Relaxed structures: P-3m1 Ba3MgNb2O9(11-20) on Fm-3m HfO2(110)

1 cell of Ba3MgNb2O9(11-20) on 4 of HfO2(110), with [0001] along [1-10]; the film is strained by +1.0% and +0.8% in the plane and −0.3% along its normal. The learned potential PET-MAD placed the film on the substrate, for up to three pairs of terminations. DFT then relaxed up to 6 Å on each side of the interface, with the rest of the substrate held and the rest of the film rigid, and the same atoms of each slab alone.

The interface (21 Ba, 44 Hf, 7 Mg, 14 Nb and 151 O atoms), relaxed in r2SCAN+rVV10:
237
Lattice="7.1247 0 0 0 10.0759 0 0 0 53.76" pbc="T T F"
O 1.782 1.212 7.042
O 5.344 1.212 7.042
O 1.782 3.824 7.039
O 5.344 3.824 7.039
O 1.782 6.25 7.042
O 5.344 6.25 7.042
O 1.782 8.862 7.039
O 5.344 8.862 7.039
Hf 0.001 5.034 7.296
Hf 3.563 5.034 7.296
Hf 0.001 10.072 7.296
Hf 3.563 10.072 7.296
Hf 1.783 2.517 8.694
Hf 5.345 2.517 8.694
Hf 1.783 7.554 8.694
Hf 5.345 7.554 8.694
O 0.001 1.262 8.866
O 3.563 1.262 8.866
O 0.002 3.763 8.865
O 3.564 3.763 8.865
O 0.001 6.3 8.866
O 3.563 6.3 8.866
O 0.002 8.801 8.865
O 3.564 8.801 8.865
O 1.782 1.262 10.646
O 5.344 1.262 10.646
O 1.782 3.783 10.646
O 5.344 3.783 10.646
O 1.782 6.3 10.646
O 5.344 6.3 10.646
O 1.782 8.821 10.646
O 5.344 8.821 10.646
Hf 3.561 0 10.718
Hf 7.124 0 10.718
Hf 3.561 5.038 10.718
Hf 7.124 5.038 10.718
O 0 1.259 12.431
O 3.562 1.259 12.431
Hf 1.781 2.519 12.431
Hf 5.343 2.519 12.431
O 0 3.779 12.431
O 3.562 3.779 12.431
O 0 6.297 12.431
O 3.562 6.297 12.431
Hf 1.781 7.557 12.431
Hf 5.343 7.557 12.431
O 0 8.816 12.431
O 3.562 8.816 12.431
Hf 0 0 14.213
Hf 3.562 0 14.213
O 1.781 1.259 14.213
O 5.343 1.259 14.213
O 1.781 3.779 14.213
O 5.343 3.779 14.213
Hf 0 5.038 14.213
Hf 3.562 5.038 14.213
O 1.781 6.297 14.213
O 5.343 6.297 14.213
O 1.781 8.816 14.213
O 5.343 8.816 14.213
O 0 1.259 15.994
O 3.562 1.259 15.994
Hf 1.781 2.519 15.994
Hf 5.343 2.519 15.994
O 0 3.779 15.994
O 3.562 3.779 15.994
O 0 6.297 15.994
O 3.562 6.297 15.994
Hf 1.781 7.557 15.994
Hf 5.343 7.557 15.994
O 0 8.816 15.994
O 3.562 8.816 15.994
Hf 0 0 17.775
Hf 3.562 0 17.775
O 1.781 1.259 17.775
O 5.343 1.259 17.775
O 1.781 3.779 17.775
O 5.343 3.779 17.775
Hf 0 5.038 17.775
Hf 3.562 5.038 17.775
O 1.781 6.297 17.775
O 5.343 6.297 17.775
O 1.781 8.816 17.775
O 5.343 8.816 17.775
O 0 1.259 19.556
O 3.562 1.259 19.556
Hf 1.781 2.519 19.556
Hf 5.343 2.519 19.556
O 0 3.779 19.556
O 3.562 3.779 19.556
O 0 6.297 19.556
O 3.562 6.297 19.556
Hf 1.781 7.557 19.556
Hf 5.343 7.557 19.556
O 0 8.816 19.556
O 3.562 8.816 19.556
O 1.721 1.336 21.219
Hf 3.527 0.025 21.339
O 1.807 3.881 21.319
O 5.412 3.892 21.277
Hf 3.659 5.058 21.31
Hf 7.105 5.084 21.293
O 5.349 6.412 21.326
O 5.29 1.363 21.442
O 1.834 6.372 21.375
O 1.772 8.879 21.379
Hf 7.117 10.04 21.393
O 5.308 8.946 21.45
Hf 1.833 2.578 22.968
O 3.692 3.531 22.975
O 0.055 3.738 23.078
O 7.09 6.17 23.1
O 3.002 0.913 23.196
Hf 5.492 2.585 23.165
O 3.702 6.04 23.181
Hf 1.733 7.393 23.154
O 0.142 1.215 23.255
O 0.062 8.69 23.308
O 3.456 8.494 23.431
Hf 5.383 7.421 23.483
O 5.05 1.167 24.506
O 1.963 3.598 24.747
Hf 3.684 4.806 24.826
Hf 6.787 0.088 24.942
O 5.45 3.737 24.944
Hf 0.171 4.909 24.859
O 1.779 6.304 24.889
Hf 3.543 9.942 24.891
O 5.538 6.197 25.107
O 5.322 8.775 25.094
O 1.557 9.868 25.474
O 6.398 1.192 26.705
O 0.723 4.372 26.798
O 3.556 5.007 26.841
O 3.731 10.03 26.921
Ba 3.817 7.667 28.03
Nb 5.08 0.846 28.078
Ba 1.52 1.01 28.058
O 3.833 2.376 28.124
Nb 2.13 4.639 28.109
Ba 5.73 4.146 28.161
O 5.987 9.168 28.303
O 1.448 6.325 28.366
Mg 0.108 7.728 28.506
O 1.303 3.525 29.408
O 6.12 1.696 29.491
O 5.952 6.666 29.531
O 3.57 5.146 29.597
O 1.421 8.685 29.559
O 3.791 0.04 29.68
Ba 3.687 2.628 30.933
O 1.434 0.944 31.036
Mg 0.127 2.626 30.969
O 5.956 4.338 31.01
Nb 4.915 5.981 31.025
O 3.69 7.623 31.018
Nb 2.474 9.402 31
Ba 1.309 6.021 31.12
Ba 6.088 9.403 31.052
O 3.697 0.109 32.441
O 3.696 5.148 32.44
O 6.017 6.797 32.406
O 1.376 8.535 32.404
O 6.016 1.763 32.478
O 1.377 3.496 32.477
Nb 4.972 0.95 33.877
Ba 1.323 0.952 33.877
O 3.696 2.628 33.876
Nb 2.422 4.307 33.876
Ba 6.071 4.306 33.876
O 1.377 5.927 33.877
Mg 0.134 7.667 33.877
Ba 3.697 7.667 33.877
O 6.017 9.405 33.875
O 3.696 0.11 35.312
O 6.017 1.759 35.278
O 1.376 3.497 35.276
O 3.697 5.147 35.313
O 6.016 6.801 35.35
O 1.377 8.534 35.348
O 1.377 0.889 36.749
Mg 0.134 2.629 36.748
Ba 3.697 2.629 36.748
O 6.017 4.368 36.746
Ba 1.323 5.99 36.749
Nb 4.972 5.988 36.748
O 3.696 7.666 36.748
Nb 2.422 9.345 36.748
Ba 6.071 9.343 36.748
O 6.017 6.797 38.149
O 1.376 8.535 38.147
O 3.697 0.109 38.184
O 6.016 1.763 38.221
O 1.377 3.496 38.22
O 3.696 5.148 38.183
Nb 4.972 0.95 39.619
Ba 1.323 0.952 39.62
O 3.696 2.628 39.619
Nb 2.422 4.307 39.619
Ba 6.071 4.306 39.619
O 1.377 5.927 39.62
Mg 0.134 7.667 39.62
Ba 3.697 7.667 39.62
O 6.017 9.405 39.618
O 6.017 1.759 41.02
O 1.376 3.497 41.019
O 3.696 0.11 41.054
O 3.697 5.147 41.056
O 6.016 6.801 41.093
O 1.377 8.534 41.091
Ba 6.072 9.312 42.405
O 1.423 0.911 42.481
Mg 0.188 2.665 42.504
Ba 3.662 2.667 42.538
O 6.006 4.333 42.489
Ba 1.309 5.938 42.485
Nb 4.939 5.911 42.502
O 3.696 7.706 42.48
Nb 2.447 9.357 42.496
O 3.612 5.23 43.783
O 6.148 1.661 43.883
O 1.379 8.578 43.941
O 3.656 0.011 44.026
O 1.415 3.54 43.991
O 5.947 6.739 43.952
Mg 0.072 7.7 45.067
Ba 3.717 7.592 45.243
Nb 5.116 0.991 45.264
O 3.786 2.428 45.319
Ba 1.384 1.233 45.396
O 5.911 9.217 45.427
Nb 2.36 4.496 45.547
O 1.26 6.095 45.452
Ba 6.047 4.207 45.721
O 3.838 5.249 46.437
O 6.088 1.646 46.64
O 1.393 3.513 46.713

The strained slab of P-3m1 Ba3MgNb2O9(11-20) alone (21 Ba, 7 Mg, 14 Nb and 63 O atoms), relaxed in r2SCAN+rVV10:
105
Lattice="7.1247 0 0 0 10.0759 0 0 0 33.6" pbc="T T F"
O 1.414 3.51 6.83
O 6.121 1.649 6.931
O 3.833 5.25 7.115
Ba 6.042 4.215 7.877
Nb 2.362 4.496 8.001
O 1.255 6.092 8.103
O 5.9 9.208 8.113
Ba 1.397 1.227 8.181
O 3.801 2.425 8.234
Nb 5.135 0.986 8.292
Ba 3.707 7.598 8.304
Mg 0.074 7.701 8.486
O 3.673 0.012 9.545
O 1.42 3.533 9.56
O 5.95 6.742 9.601
O 1.382 8.582 9.608
O 6.16 1.648 9.683
O 3.62 5.22 9.767
Ba 3.669 2.662 11.013
O 6.011 4.328 11.048
O 1.432 0.911 11.07
Mg 0.196 2.661 11.055
Ba 1.317 5.932 11.068
Nb 4.944 5.909 11.053
O 3.699 7.697 11.071
Ba 6.075 9.304 11.146
Nb 2.455 9.355 11.063
O 3.702 0.106 12.494
O 6.021 1.759 12.531
O 1.382 3.492 12.53
O 3.702 5.144 12.493
O 6.022 6.793 12.459
O 1.381 8.531 12.457
Ba 1.328 0.949 13.93
Nb 4.977 0.946 13.929
O 3.701 2.624 13.929
Nb 2.427 4.303 13.929
Ba 6.076 4.302 13.929
O 1.382 5.923 13.93
Mg 0.14 7.663 13.93
Ba 3.702 7.663 13.93
O 6.022 9.402 13.928
O 6.022 1.756 15.331
O 1.381 3.493 15.329
O 3.702 0.106 15.364
O 3.702 5.144 15.366
O 6.021 6.797 15.402
O 1.382 8.53 15.401
O 1.382 0.886 16.802
Mg 0.14 2.625 16.801
Ba 3.702 2.625 16.801
O 6.022 4.364 16.799
Ba 1.328 5.986 16.802
Nb 4.977 5.984 16.801
O 3.701 7.662 16.801
Nb 2.427 9.341 16.801
Ba 6.076 9.34 16.8
O 3.702 0.106 18.237
O 3.702 5.144 18.236
O 6.022 6.793 18.202
O 1.381 8.531 18.2
O 6.021 1.759 18.274
O 1.382 3.492 18.273
Ba 1.328 0.949 19.673
Nb 4.977 0.946 19.672
O 3.701 2.624 19.672
Nb 2.427 4.303 19.672
Ba 6.076 4.302 19.672
O 1.382 5.923 19.673
Mg 0.14 7.663 19.672
Ba 3.702 7.663 19.673
O 6.022 9.402 19.671
O 3.702 0.106 21.107
O 6.022 1.756 21.073
O 1.381 3.493 21.072
O 3.702 5.144 21.109
O 6.021 6.797 21.145
O 1.382 8.53 21.144
O 1.428 0.908 22.534
O 6.011 4.329 22.542
Ba 1.314 5.934 22.538
O 3.701 7.703 22.533
Ba 6.077 9.309 22.458
Nb 2.452 9.353 22.549
Mg 0.193 2.662 22.556
Ba 3.667 2.663 22.591
Nb 4.945 5.907 22.555
O 3.617 5.226 23.836
O 6.153 1.657 23.936
O 1.421 3.537 24.044
O 5.952 6.735 24.005
O 1.384 8.574 23.994
O 3.661 0.007 24.079
Mg 0.077 7.696 25.12
Nb 5.121 0.987 25.317
Ba 3.722 7.588 25.296
Ba 1.389 1.229 25.449
O 3.792 2.425 25.372
O 1.265 6.092 25.505
O 5.917 9.213 25.48
Nb 2.365 4.492 25.6
Ba 6.053 4.203 25.773
O 3.843 5.245 26.49
O 6.093 1.643 26.693
O 1.399 3.51 26.766
